Relaxed structures from a DFT study of the aqueous oxidation of the Ge-Si bond of Ge(SiH3)(OH)2-SiH3 (a cluster model of SiGe) by H2O2 with HF; 3 further explicit waters, its parts already together, multistep oxidation

They can include metastable forms and fragments. Learned potentials proposed many of the starting structures.

The reactants' complex (1 F, 1 Ge, 17 H, 7 O and 2 Si atoms, singlet), relaxed in B3LYP-D4 in a continuum of water:
28
pbc="F F F"
O -0.292 -0.11 1.43
Ge -1.055 -1.512 0.55
O -0.432 -1.363 -1.189
Si -3.412 -1.131 0.269
Si -0.101 -3.459 1.586
O 2.485 2.342 -0.099
O 1.569 3.173 0.642
F -0.79 2.173 0.172
O -0.652 1.111 -1.985
O 1.696 1.918 -2.67
O 2.393 0.055 1.241
H -0.54 0.763 1.028
H 0.49 -1.653 -1.288
H -4.051 -1.068 1.606
H -3.6 0.152 -0.45
H -3.988 -2.249 -0.518
H 1.369 -3.423 1.392
H -0.431 -3.431 3.032
H -0.674 -4.672 0.954
H -0.755 1.604 -1.042
H 0.669 2.796 0.421
H 2.504 1.485 0.428
H -0.555 0.127 -1.759
H 0.253 1.421 -2.346
H 1.696 2.761 -3.15
H 2.027 2.129 -1.759
H 1.413 -0.054 1.371
H 2.765 0.115 2.134

The products' complex (1 F, 1 Ge, 17 H, 7 O and 2 Si atoms, singlet), relaxed in B3LYP-D4 in a continuum of water:
28
pbc="F F F"
O 1.579 -1.275 2.49
Ge 1.107 -1.182 0.76
O 1.997 0.305 0.312
Si 1.438 -3.11 -0.622
Si -1.656 -0.138 1.961
O -0.653 -0.726 0.78
O -0.458 1.233 -2.531
F 1.844 0.789 -2.297
O 0.964 2.695 1.184
O -1.701 -1.014 -1.769
O -1.07 2.971 -0.605
H 1.311 -2.111 2.906
H 1.994 0.466 -0.666
H 2.842 -3.542 -0.444
H 0.489 -4.149 -0.164
H 1.169 -2.706 -2.02
H -1.011 0.965 2.712
H -2.872 0.364 1.279
H -2.028 -1.216 2.91
H -1.427 -0.967 -0.825
H -0.711 1.89 -1.816
H 0.766 0.995 -2.415
H 1.352 1.82 0.938
H 0.636 2.576 2.088
H -2.668 -0.95 -1.76
H -0.959 0.397 -2.312
H -0.37 2.88 0.093
H -1.903 2.739 -0.166

An intermediate (1 F, 1 Ge, 17 H, 7 O and 2 Si atoms, singlet), relaxed in B3LYP-D4 in a continuum of water:
28
pbc="F F F"
O -0.477 -0.253 2.521
Ge -0.589 -1.272 0.37
O -1.465 0.26 -0.09
Si -1.979 -2.839 1.539
Si 1.809 -1.16 0.284
O -0.735 -0.474 -3.522
O -1.142 0.74 -2.858
F -0.732 -2.037 -1.375
O 1.184 1.862 2.497
O 0.055 2.561 0.154
O 1.179 2.072 -2.406
H 0.909 2.19 1.6
H -1.477 0.364 -1.069
H -2.988 -2.092 2.328
H -1.125 -3.643 2.449
H -2.654 -3.732 0.566
H 2.396 -0.909 1.621
H 2.195 -0.077 -0.653
H 2.294 -2.463 -0.237
H -0.701 -1.118 -2.77
H -0.282 1.228 -2.747
H -1.332 0.12 2.788
H 2.122 1.632 2.417
H 0.16 0.514 2.563
H -0.533 1.768 0.137
H 0.545 2.499 -0.691
H 1.409 2.768 -3.042
H 1.956 1.49 -2.373

An intermediate (1 F, 1 Ge, 17 H, 7 O and 2 Si atoms, singlet), relaxed in B3LYP-D4 in a continuum of water:
28
pbc="F F F"
O -0.374 -0.038 2.542
Ge -0.447 -0.948 0.883
O -1.359 0.447 0.055
Si -1.913 -2.806 1.221
Si 1.901 -1.098 0.465
O -0.185 -0.139 -3.004
O -1.471 0.477 -2.788
F -0.394 -1.837 -1.203
O 1.052 2.219 2.297
O 0.025 2.538 -0.036
O 1.383 1.98 -2.16
H 0.553 2.487 0.84
H -1.577 0.261 -0.881
H -2.457 -2.821 2.605
H -1.164 -4.068 0.991
H -3.042 -2.719 0.261
H 2.695 -0.534 1.59
H 2.255 -0.373 -0.777
H 2.256 -2.531 0.315
H -0.194 -0.876 -2.289
H -2.056 -0.012 -3.394
H -1.249 0.13 2.925
H 1.991 1.981 2.349
H 0.549 1.374 2.482
H -0.601 1.694 0
H 0.645 2.365 -0.83
H 2.28 1.663 -1.967
H 0.897 1.184 -2.49

An intermediate (1 F, 1 Ge, 17 H, 7 O and 2 Si atoms, singlet), relaxed in B3LYP-D4 in a continuum of water:
28
pbc="F F F"
O -1.974 -0.867 -1.1
Ge -1.163 -0.746 0.562
O 0.357 -1.801 0.341
Si -2.566 -1.989 2.088
Si -0.458 1.546 0.898
O -0.782 0.542 -2.947
O -1.513 1.776 -2.808
F 0.58 0.841 2.265
O 3.121 0.407 1.671
O 2.501 -0.778 -0.523
O 1.823 0.959 -2.282
H 2.828 -0.274 0.309
H 0.177 -2.732 0.136
H -2.799 -3.362 1.569
H -3.867 -1.288 2.237
H -1.893 -2.066 3.409
H 0.788 2.09 0.295
H -1.365 2.023 -0.278
H -1.2 2.338 1.917
H -1.254 -0.079 -2.306
H -1.401 1.997 -1.848
H -2.301 -1.755 -1.315
H 2.202 0.631 1.967
H 3.575 1.258 1.566
H 1.626 -1.243 -0.221
H 2.238 -0.077 -1.231
H 0.867 0.82 -2.512
H 1.853 1.831 -1.858

An intermediate (1 F, 1 Ge, 17 H, 7 O and 2 Si atoms, singlet), relaxed in B3LYP-D4 in a continuum of water:
28
pbc="F F F"
O -1.432 -0.469 -1.471
Ge 0.317 0.27 -1.488
O 0.412 0.387 0.617
Si -0.522 2.598 -1.727
Si 2.399 -2.161 -1.479
O -3.333 -1.145 1.043
O -3.123 0.142 0.426
F 3.393 -3.473 -1.33
O -0.813 -1.871 1.724
O -1.447 1.717 1.878
O 2.893 0.812 1.458
H -2.166 1.212 1.42
H -0.223 1.001 1.105
H -1.863 2.835 -1.117
H 0.421 3.58 -1.114
H -0.633 2.961 -3.171
H 1.239 -2.492 -0.628
H 2.094 -2.101 -2.921
H 3.214 -1.037 -0.981
H -2.418 -1.413 1.341
H -2.512 -0.072 -0.353
H -1.38 -1.438 -1.502
H -0.282 -1.149 1.319
H -0.573 -2.664 1.221
H 1.341 0.552 0.957
H -1.586 2.645 1.636
H 3.499 0.391 0.828
H 3.083 0.381 2.307

An intermediate (1 F, 1 Ge, 17 H, 7 O and 2 Si atoms, singlet), relaxed in B3LYP-D4 in a continuum of water:
28
pbc="F F F"
O 1.314 -0.558 -1.123
Ge -0.62 0.199 -1.251
O -0.054 1.985 -0.936
Si -0.453 0.239 -3.731
Si -2.254 -2.575 2.54
O -0.467 0.096 2.515
O -1.687 -0.308 1.873
F -2.711 -4.109 2.98
O -0.119 2.537 1.656
O 1.686 -1.199 1.393
O 2.729 1.564 -1.967
H -1.464 -0.294 0.897
H 0.772 2.206 -1.402
H 0.776 0.916 -4.244
H -0.465 -1.137 -4.312
H -1.62 0.958 -4.324
H -3.244 -2.245 1.497
H -0.874 -2.783 2.065
H -2.381 -1.835 3.807
H -0.373 1.069 2.244
H 3.554 1.821 -1.526
H 1.516 -0.816 -0.169
H -0.87 3.132 1.802
H -0.08 2.391 0.665
H 1.569 -2.152 1.53
H 0.905 -0.78 1.83
H 1.969 0.141 -1.397
H 2.945 1.535 -2.913
